Relaxed structures from a DFT study of C2H4 adsorbed on TiN(111), with a full layer of O in the places of the next N, and H on one O in three

They can include metastable forms and reference structures, such as a clean host or a free molecule. Learned potentials proposed many of the starting structures, and made any amorphous part.

A slab (C2H8N36O24Ti48), relaxed in r2SCAN+rVV10 with the first 48 atoms held:
118
Lattice="10.3475 0 0 -5.1737 8.9612 0 0 0 31" pbc="T T F"
O 1.725 0 5
O 6.898 0 5
O -0.862 1.494 5
O 4.311 1.494 5
O 1.725 2.987 5
O 6.898 2.987 5
O -0.862 4.481 5
O 4.311 4.481 5
O -3.449 5.974 5
O 1.725 5.974 5
O -0.862 7.468 5
O 4.311 7.468 5
Ti 3.449 0 5.95
Ti 8.623 0 5.95
Ti 0.862 1.494 5.95
Ti 6.036 1.494 5.95
Ti -1.725 2.987 5.95
Ti 3.449 2.987 5.95
Ti 0.862 4.481 5.95
Ti 6.036 4.481 5.95
Ti -1.725 5.974 5.95
Ti 3.449 5.974 5.95
Ti -4.311 7.468 5.95
Ti 0.862 7.468 5.95
N 0 0 7.17
N 5.174 0 7.17
N 2.587 1.494 7.17
N 7.761 1.494 7.17
N 0 2.987 7.17
N 5.174 2.987 7.17
N -2.587 4.481 7.17
N 2.587 4.481 7.17
N 0 5.974 7.17
N 5.174 5.974 7.17
N -2.587 7.468 7.17
N 2.587 7.468 7.17
Ti 1.725 0 8.389
Ti 6.898 0 8.389
Ti -0.862 1.494 8.389
Ti 4.311 1.494 8.389
Ti 1.725 2.987 8.389
Ti 6.898 2.987 8.389
Ti -0.862 4.481 8.389
Ti 4.311 4.481 8.389
Ti -3.449 5.974 8.389
Ti 1.725 5.974 8.389
Ti -0.862 7.468 8.389
Ti 4.311 7.468 8.389
N 0.861 1.497 9.616
N 6.034 1.498 9.616
N -1.72 2.987 9.616
N 3.453 2.988 9.616
N 0.86 4.477 9.614
N 6.034 4.477 9.613
N -1.726 5.978 9.616
N 3.447 5.978 9.616
N -4.308 7.468 9.616
N 0.866 7.468 9.616
N -1.726 8.958 9.613
N 3.447 8.958 9.614
Ti 5.174 -0.001 10.838
Ti 2.587 1.493 10.838
Ti 7.76 1.493 10.839
Ti 2.587 4.48 10.839
Ti 7.761 4.478 10.838
Ti 0 5.973 10.838
Ti 5.172 5.973 10.838
Ti 5.173 8.959 10.838
Ti 0.002 2.989 10.857
Ti 5.176 2.99 10.857
Ti -2.586 7.47 10.857
Ti 2.587 7.47 10.857
N -0.857 1.502 12.069
N 4.316 1.501 12.07
N 1.712 2.988 12.07
N 6.886 2.987 12.07
N -0.855 4.469 12.069
N 4.318 4.47 12.07
N -3.446 5.981 12.066
N 1.729 5.983 12.069
N -0.874 7.47 12.068
N 4.299 7.468 12.07
N -3.442 8.951 12.069
N 1.732 8.95 12.07
Ti 0.903 1.423 13.25
Ti 6.077 1.424 13.25
Ti 3.368 2.988 13.25
Ti -1.685 5.911 13.244
Ti 3.489 0.069 13.265
Ti 8.665 0.072 13.258
Ti 8.542 2.99 13.251
Ti 0.903 4.553 13.258
Ti 6.078 4.551 13.256
Ti 3.492 5.905 13.25
Ti 0.78 7.467 13.251
Ti 5.961 7.471 13.25
O 2.586 1.492 14.272
O 7.76 1.491 14.273
O 2.585 4.478 14.273
O 7.759 4.48 14.276
O -0.003 5.97 14.274
O 5.174 5.971 14.277
O -0.001 8.959 14.272
O 5.171 8.958 14.274
O 0 2.983 14.384
O 5.172 2.984 14.384
O -2.586 7.467 14.365
O 2.585 7.465 14.384
H 0.006 2.966 15.346
H 5.167 2.97 15.347
H -2.6 7.397 15.337
H 2.577 7.462 15.346
H -1.929 5.412 16.561
H 6.101 6.223 16.566
C -2.242 6.21 17.226
C -3.499 6.647 17.229
H -1.488 6.642 17.875
H -3.818 7.451 17.882

A slab (C2H8N36O24Ti48), relaxed in r2SCAN+rVV10 with the first 48 atoms held:
118
Lattice="10.3475 0 0 -5.1737 8.9612 0 0 0 31" pbc="T T F"
O 1.725 0 5
O 6.898 0 5
O -0.862 1.494 5
O 4.311 1.494 5
O 1.725 2.987 5
O 6.898 2.987 5
O -0.862 4.481 5
O 4.311 4.481 5
O -3.449 5.974 5
O 1.725 5.974 5
O -0.862 7.468 5
O 4.311 7.468 5
Ti 3.449 0 5.95
Ti 8.623 0 5.95
Ti 0.862 1.494 5.95
Ti 6.036 1.494 5.95
Ti -1.725 2.987 5.95
Ti 3.449 2.987 5.95
Ti 0.862 4.481 5.95
Ti 6.036 4.481 5.95
Ti -1.725 5.974 5.95
Ti 3.449 5.974 5.95
Ti -4.311 7.468 5.95
Ti 0.862 7.468 5.95
N 0 0 7.17
N 5.174 0 7.17
N 2.587 1.494 7.17
N 7.761 1.494 7.17
N 0 2.987 7.17
N 5.174 2.987 7.17
N -2.587 4.481 7.17
N 2.587 4.481 7.17
N 0 5.974 7.17
N 5.174 5.974 7.17
N -2.587 7.468 7.17
N 2.587 7.468 7.17
Ti 1.725 0 8.389
Ti 6.898 0 8.389
Ti -0.862 1.494 8.389
Ti 4.311 1.494 8.389
Ti 1.725 2.987 8.389
Ti 6.898 2.987 8.389
Ti -0.862 4.481 8.389
Ti 4.311 4.481 8.389
Ti -3.449 5.974 8.389
Ti 1.725 5.974 8.389
Ti -0.862 7.468 8.389
Ti 4.311 7.468 8.389
N 0.861 1.497 9.615
N 6.034 1.498 9.616
N -1.72 2.988 9.615
N 3.453 2.988 9.616
N 0.86 4.477 9.613
N 6.034 4.477 9.614
N -1.726 5.978 9.616
N 3.447 5.979 9.616
N -4.307 7.468 9.616
N 0.867 7.469 9.616
N -1.727 8.957 9.614
N 3.447 8.958 9.614
Ti 2.587 1.492 10.838
Ti 7.76 1.493 10.838
Ti 2.587 4.48 10.838
Ti 7.76 4.479 10.838
Ti 0 5.974 10.838
Ti 5.173 5.973 10.838
Ti -5.173 8.959 10.838
Ti -0.001 8.96 10.838
Ti 0.001 2.989 10.857
Ti 5.173 2.989 10.857
Ti -2.586 7.469 10.857
Ti 2.588 7.47 10.857
N -0.859 1.502 12.067
N 4.316 1.502 12.069
N 1.713 2.987 12.067
N 6.887 2.987 12.071
N -0.857 4.469 12.069
N 4.318 4.47 12.07
N -3.445 5.983 12.069
N 1.729 5.983 12.069
N -0.875 7.468 12.07
N 4.298 7.468 12.07
N -3.442 8.95 12.069
N 1.731 8.95 12.07
Ti 0.898 1.428 13.246
Ti 6.077 1.423 13.25
Ti 3.368 2.987 13.249
Ti -1.683 5.903 13.25
Ti 3.489 5.903 13.25
Ti 3.489 0.072 13.257
Ti 8.666 0.072 13.258
Ti 8.545 2.988 13.258
Ti 0.898 4.547 13.255
Ti 6.077 4.552 13.257
Ti 0.78 7.467 13.251
Ti 5.954 7.469 13.251
O 2.584 1.492 14.276
O 7.758 1.489 14.272
O 2.585 4.477 14.276
O 7.757 4.479 14.272
O 0 5.97 14.273
O 5.172 5.971 14.273
O -0.002 8.958 14.273
O 5.173 8.959 14.273
O -0.004 2.984 14.365
O 5.172 2.984 14.384
O -2.589 7.464 14.384
O 2.585 7.465 14.384
H 0.059 2.973 15.337
H 5.175 2.978 15.346
H -2.589 7.446 15.346
H 2.584 7.469 15.346
H 1.633 1.648 16.578
H 1.746 4.099 16.581
C 0.998 2.238 17.232
C 1.06 3.567 17.234
H 0.307 1.701 17.872
H 0.422 4.164 17.876

A slab (C2H8N36O24Ti48), relaxed in r2SCAN+rVV10 with the first 48 atoms held:
118
Lattice="10.3475 0 0 -5.1737 8.9612 0 0 0 31" pbc="T T F"
O 1.725 0 5
O 6.898 0 5
O -0.862 1.494 5
O 4.311 1.494 5
O 1.725 2.987 5
O 6.898 2.987 5
O -0.862 4.481 5
O 4.311 4.481 5
O -3.449 5.974 5
O 1.725 5.974 5
O -0.862 7.468 5
O 4.311 7.468 5
Ti 3.449 0 5.95
Ti 8.623 0 5.95
Ti 0.862 1.494 5.95
Ti 6.036 1.494 5.95
Ti -1.725 2.987 5.95
Ti 3.449 2.987 5.95
Ti 0.862 4.481 5.95
Ti 6.036 4.481 5.95
Ti -1.725 5.974 5.95
Ti 3.449 5.974 5.95
Ti -4.311 7.468 5.95
Ti 0.862 7.468 5.95
N 0 0 7.17
N 5.174 0 7.17
N 2.587 1.494 7.17
N 7.761 1.494 7.17
N 0 2.987 7.17
N 5.174 2.987 7.17
N -2.587 4.481 7.17
N 2.587 4.481 7.17
N 0 5.974 7.17
N 5.174 5.974 7.17
N -2.587 7.468 7.17
N 2.587 7.468 7.17
Ti 1.725 0 8.389
Ti 6.898 0 8.389
Ti -0.862 1.494 8.389
Ti 4.311 1.494 8.389
Ti 1.725 2.987 8.389
Ti 6.898 2.987 8.389
Ti -0.862 4.481 8.389
Ti 4.311 4.481 8.389
Ti -3.449 5.974 8.389
Ti 1.725 5.974 8.389
Ti -0.862 7.468 8.389
Ti 4.311 7.468 8.389
N 0.861 1.497 9.616
N 6.034 1.498 9.616
N -1.72 2.988 9.616
N 3.454 2.988 9.616
N 0.86 4.477 9.614
N 6.034 4.477 9.614
N -1.726 5.978 9.616
N 3.447 5.978 9.616
N -4.308 7.468 9.615
N 0.866 7.468 9.616
N -1.727 8.958 9.613
N 3.447 8.958 9.613
Ti 5.173 0 10.838
Ti 10.346 0 10.837
Ti 2.586 1.494 10.838
Ti 7.76 1.492 10.839
Ti 2.587 4.48 10.839
Ti 7.76 4.479 10.838
Ti -0.001 5.973 10.838
Ti 5.172 5.974 10.838
Ti 0.002 2.988 10.857
Ti 5.176 2.99 10.857
Ti -2.585 7.47 10.857
Ti 2.588 7.47 10.857
N -0.858 1.502 12.068
N 4.316 1.502 12.069
N 1.712 2.988 12.07
N 6.885 2.987 12.07
N -0.856 4.471 12.071
N 4.318 4.47 12.07
N -3.443 5.981 12.067
N 1.73 5.982 12.069
N -0.875 7.467 12.069
N 4.298 7.468 12.069
N -3.442 8.952 12.066
N 1.732 8.95 12.07
Ti 0.902 1.423 13.247
Ti 3.368 2.986 13.25
Ti 8.542 2.988 13.249
Ti 0.781 7.469 13.249
Ti 5.962 7.468 13.242
Ti 3.49 0.066 13.259
Ti 8.667 0.071 13.258
Ti 6.077 1.423 13.251
Ti 0.904 4.552 13.257
Ti 6.077 4.554 13.258
Ti -1.685 5.908 13.258
Ti 3.491 5.904 13.251
O 2.583 1.49 14.275
O 7.76 1.49 14.272
O 2.585 4.478 14.273
O 7.758 4.477 14.273
O 0.001 5.97 14.272
O 5.172 5.974 14.274
O -5.172 8.957 14.277
O -0.002 8.96 14.272
O -0.002 2.984 14.384
O 5.173 2.985 14.384
O -2.588 7.462 14.367
O 2.585 7.465 14.385
H -0.013 2.983 15.346
H 5.173 2.981 15.346
H -2.655 7.493 15.338
H 2.562 7.46 15.347
H 2.018 0.519 16.523
H 5.574 7.628 16.507
C -3.942 7.644 17.203
C -3.069 8.646 17.212
H -3.849 6.803 17.881
H -2.23 8.661 17.899

A slab (C2H8N36O24Ti48), relaxed in r2SCAN+rVV10 with the first 48 atoms held:
118
Lattice="10.3475 0 0 -5.1737 8.9612 0 0 0 31" pbc="T T F"
O 1.725 0 5
O 6.898 0 5
O -0.862 1.494 5
O 4.311 1.494 5
O 1.725 2.987 5
O 6.898 2.987 5
O -0.862 4.481 5
O 4.311 4.481 5
O -3.449 5.974 5
O 1.725 5.974 5
O -0.862 7.468 5
O 4.311 7.468 5
Ti 3.449 0 5.95
Ti 8.623 0 5.95
Ti 0.862 1.494 5.95
Ti 6.036 1.494 5.95
Ti -1.725 2.987 5.95
Ti 3.449 2.987 5.95
Ti 0.862 4.481 5.95
Ti 6.036 4.481 5.95
Ti -1.725 5.974 5.95
Ti 3.449 5.974 5.95
Ti -4.311 7.468 5.95
Ti 0.862 7.468 5.95
N 0 0 7.17
N 5.174 0 7.17
N 2.587 1.494 7.17
N 7.761 1.494 7.17
N 0 2.987 7.17
N 5.174 2.987 7.17
N -2.587 4.481 7.17
N 2.587 4.481 7.17
N 0 5.974 7.17
N 5.174 5.974 7.17
N -2.587 7.468 7.17
N 2.587 7.468 7.17
Ti 1.725 0 8.389
Ti 6.898 0 8.389
Ti -0.862 1.494 8.389
Ti 4.311 1.494 8.389
Ti 1.725 2.987 8.389
Ti 6.898 2.987 8.389
Ti -0.862 4.481 8.389
Ti 4.311 4.481 8.389
Ti -3.449 5.974 8.389
Ti 1.725 5.974 8.389
Ti -0.862 7.468 8.389
Ti 4.311 7.468 8.389
N 0.861 1.497 9.616
N 6.034 1.498 9.616
N -1.72 2.988 9.616
N 3.454 2.988 9.616
N 0.86 4.477 9.614
N 6.034 4.477 9.614
N -1.726 5.978 9.616
N 3.447 5.978 9.616
N -4.308 7.468 9.615
N 0.866 7.468 9.616
N -1.726 8.958 9.613
N 3.447 8.958 9.613
Ti 5.173 0 10.838
Ti 10.346 -0.001 10.837
Ti 2.586 1.494 10.838
Ti 7.76 1.493 10.839
Ti 2.587 4.48 10.839
Ti 7.76 4.479 10.838
Ti -0.001 5.973 10.838
Ti 5.172 5.974 10.837
Ti 0.002 2.989 10.857
Ti 5.175 2.99 10.858
Ti -2.586 7.47 10.857
Ti 2.588 7.47 10.857
N -0.858 1.502 12.069
N 4.316 1.502 12.069
N 1.712 2.988 12.069
N 6.885 2.987 12.07
N -0.856 4.471 12.07
N 4.318 4.47 12.07
N -3.443 5.981 12.067
N 1.73 5.983 12.068
N -0.875 7.468 12.069
N 4.298 7.468 12.069
N -3.442 8.952 12.067
N 1.732 8.95 12.07
Ti 0.903 1.424 13.248
Ti 6.078 1.423 13.25
Ti 8.541 2.989 13.249
Ti 0.781 7.468 13.249
Ti 5.962 7.469 13.243
Ti 3.489 0.068 13.261
Ti 8.666 0.071 13.258
Ti 3.367 2.986 13.25
Ti 0.904 4.552 13.256
Ti 6.078 4.553 13.257
Ti -1.684 5.908 13.257
Ti 3.491 5.905 13.251
O 2.583 1.489 14.276
O 7.76 1.49 14.273
O 2.585 4.478 14.273
O 7.758 4.478 14.274
O 0 5.971 14.272
O 5.173 5.972 14.276
O -0.001 8.959 14.272
O 5.174 8.958 14.277
O -0.002 2.985 14.384
O 5.172 2.984 14.384
O -2.586 7.464 14.364
O 2.584 7.465 14.384
H -0.01 2.994 15.346
H 5.171 2.973 15.346
H -2.651 7.487 15.336
H 2.569 7.463 15.347
H 1.198 0.145 16.527
H 5.863 6.708 16.613
C -3.718 7.144 17.246
C -3.441 8.444 17.2
H -2.666 8.884 17.818
H -3.179 6.472 17.904

A slab (C2H8N36O24Ti48), relaxed in rev-vdW-DF2 with the first 48 atoms held:
118
Lattice="10.362 0 0 -5.181 8.9737 0 0 0 31.0434" pbc="T T F"
O 1.727 0 5.007
O 6.908 0 5.007
O -0.863 1.496 5.007
O 4.317 1.496 5.007
O 1.727 2.991 5.007
O 6.908 2.991 5.007
O -0.863 4.487 5.007
O 4.317 4.487 5.007
O -3.454 5.982 5.007
O 1.727 5.982 5.007
O -0.863 7.479 5.007
O 4.317 7.479 5.007
Ti 3.454 0 5.958
Ti 8.635 0 5.958
Ti 0.863 1.496 5.958
Ti 6.045 1.496 5.958
Ti -1.727 2.991 5.958
Ti 3.454 2.991 5.958
Ti 0.863 4.487 5.958
Ti 6.045 4.487 5.958
Ti -1.727 5.982 5.958
Ti 3.454 5.982 5.958
Ti -4.317 7.479 5.958
Ti 0.863 7.479 5.958
N 0 0 7.18
N 5.181 0 7.18
N 2.591 1.496 7.18
N 7.772 1.496 7.18
N 0 2.991 7.18
N 5.181 2.991 7.18
N -2.591 4.487 7.18
N 2.591 4.487 7.18
N 0 5.982 7.18
N 5.181 5.982 7.18
N -2.591 7.479 7.18
N 2.591 7.479 7.18
Ti 1.727 0 8.401
Ti 6.908 0 8.401
Ti -0.863 1.496 8.401
Ti 4.317 1.496 8.401
Ti 1.727 2.991 8.401
Ti 6.908 2.991 8.401
Ti -0.863 4.487 8.401
Ti 4.317 4.487 8.401
Ti -3.454 5.982 8.401
Ti 1.727 5.982 8.401
Ti -0.863 7.479 8.401
Ti 4.317 7.479 8.401
N 0.862 1.5 9.629
N 6.043 1.5 9.629
N -1.722 2.992 9.629
N 3.458 2.992 9.63
N 0.862 4.483 9.627
N 6.042 4.484 9.627
N -1.729 5.987 9.629
N 3.452 5.987 9.629
N -4.314 7.479 9.629
N 0.867 7.479 9.629
N -1.729 8.971 9.627
N 3.451 8.971 9.627
Ti 5.181 0 10.853
Ti 10.361 -0.001 10.852
Ti 2.59 1.496 10.853
Ti 7.771 1.496 10.853
Ti 0.002 2.993 10.872
Ti 5.183 2.995 10.872
Ti -2.59 4.485 10.852
Ti 2.591 4.487 10.853
Ti -0.001 5.981 10.852
Ti 5.179 5.982 10.852
Ti -2.589 7.48 10.872
Ti 2.591 7.481 10.872
N -0.859 1.505 12.083
N 4.322 1.504 12.084
N 1.714 2.992 12.085
N 6.896 2.992 12.084
N -0.857 4.476 12.084
N 4.324 4.476 12.084
N -3.45 5.99 12.079
N 1.732 5.991 12.083
N -0.876 7.48 12.083
N 4.304 7.479 12.084
N -3.447 8.965 12.082
N 1.734 8.963 12.084
Ti 3.493 0.068 13.281
Ti 8.677 0.072 13.274
Ti 0.904 1.425 13.267
Ti 6.085 1.427 13.267
Ti 3.373 2.992 13.267
Ti 8.554 2.994 13.267
Ti 0.904 4.559 13.274
Ti 6.085 4.559 13.272
Ti -1.688 5.92 13.265
Ti 3.496 5.914 13.267
Ti 0.782 7.478 13.267
Ti 5.971 7.481 13.262
O 2.588 1.494 14.299
O 7.771 1.494 14.299
O 2.589 4.485 14.299
O 7.769 4.486 14.302
O -0.002 5.979 14.299
O 5.181 5.981 14.302
O 0 8.972 14.298
O 5.179 8.97 14.299
O -0.001 2.989 14.409
O 5.179 2.989 14.409
O -2.591 7.478 14.389
O 2.588 7.476 14.409
H 0.004 2.978 15.381
H 5.172 2.978 15.382
H -2.634 7.422 15.372
H 2.572 7.475 15.381
H 5.776 6.725 16.649
H -2.506 5.39 16.678
C -2.614 6.288 17.294
C -3.739 7.01 17.278
H -1.76 6.572 17.912
H -3.848 7.913 17.881

A slab (C2H8N36O24Ti48), relaxed in vdW-DF2 with the first 48 atoms held:
118
Lattice="10.6041 0 0 -5.3021 9.1834 0 0 0 31.7688" pbc="T T F"
O 1.768 0 5.124
O 7.069 0 5.124
O -0.883 1.531 5.124
O 4.418 1.531 5.124
O 1.768 3.061 5.124
O 7.069 3.061 5.124
O -0.883 4.592 5.124
O 4.418 4.592 5.124
O -3.535 6.122 5.124
O 1.768 6.122 5.124
O -0.883 7.653 5.124
O 4.418 7.653 5.124
Ti 3.534 0 6.098
Ti 8.837 0 6.098
Ti 0.883 1.531 6.098
Ti 6.186 1.531 6.098
Ti -1.768 3.061 6.098
Ti 3.534 3.061 6.098
Ti 0.883 4.592 6.098
Ti 6.186 4.592 6.098
Ti -1.768 6.122 6.098
Ti 3.534 6.122 6.098
Ti -4.418 7.653 6.098
Ti 0.883 7.653 6.098
N 0 0 7.348
N 5.302 0 7.348
N 2.651 1.531 7.348
N 7.953 1.531 7.348
N 0 3.061 7.348
N 5.302 3.061 7.348
N -2.651 4.592 7.348
N 2.651 4.592 7.348
N 0 6.122 7.348
N 5.302 6.122 7.348
N -2.651 7.653 7.348
N 2.651 7.653 7.348
Ti 1.768 0 8.597
Ti 7.069 0 8.597
Ti -0.883 1.531 8.597
Ti 4.418 1.531 8.597
Ti 1.768 3.061 8.597
Ti 7.069 3.061 8.597
Ti -0.883 4.592 8.597
Ti 4.418 4.592 8.597
Ti -3.535 6.122 8.597
Ti 1.768 6.122 8.597
Ti -0.883 7.653 8.597
Ti 4.418 7.653 8.597
N 0.882 1.535 9.852
N 6.184 1.535 9.853
N -1.762 3.062 9.852
N 3.54 3.062 9.853
N 0.881 4.587 9.851
N 6.183 4.588 9.85
N -1.769 6.127 9.852
N 3.532 6.127 9.852
N -4.414 7.654 9.852
N 0.888 7.654 9.853
N -1.77 9.18 9.85
N 3.532 9.179 9.851
Ti 5.301 0 11.098
Ti 2.65 1.53 11.098
Ti 7.953 1.53 11.098
Ti 0.002 3.064 11.132
Ti 5.304 3.066 11.131
Ti 2.651 4.591 11.098
Ti 7.953 4.59 11.097
Ti -0.001 6.121 11.097
Ti 5.3 6.122 11.097
Ti -2.649 7.656 11.131
Ti 2.652 7.656 11.132
Ti 5.301 9.182 11.097
N -0.88 1.538 12.365
N 4.422 1.537 12.366
N 1.756 3.062 12.366
N 7.059 3.062 12.366
N -0.878 4.582 12.366
N 4.424 4.583 12.366
N -3.531 6.128 12.361
N 1.771 6.13 12.365
N -0.894 7.655 12.365
N 4.407 7.653 12.366
N -3.528 9.176 12.364
N 1.773 9.175 12.366
Ti 3.581 0.08 13.595
Ti 8.886 0.084 13.588
Ti 0.931 1.45 13.579
Ti 6.233 1.451 13.579
Ti 3.442 3.063 13.579
Ti 8.743 3.065 13.579
Ti 0.931 4.676 13.588
Ti 6.233 4.675 13.585
Ti -1.721 6.049 13.576
Ti 3.585 6.043 13.579
Ti 0.79 7.654 13.579
Ti 6.099 7.657 13.574
O 2.65 1.53 14.608
O 7.953 1.529 14.608
O 2.649 4.591 14.608
O 7.95 4.591 14.611
O -0.002 6.119 14.608
O 5.302 6.121 14.61
O -0.001 9.182 14.608
O 5.3 9.18 14.608
O -0.001 3.059 14.723
O 5.301 3.06 14.723
O -2.651 7.654 14.706
O 2.649 7.651 14.723
H 0.002 3.05 15.693
H 5.295 3.051 15.693
H -2.683 7.609 15.682
H 2.638 7.649 15.693
H 5.903 6.805 17.036
H -2.625 5.466 17.051
C -2.751 6.325 17.701
C -3.874 7.05 17.693
H -4 7.911 18.339
H -1.921 6.569 18.354
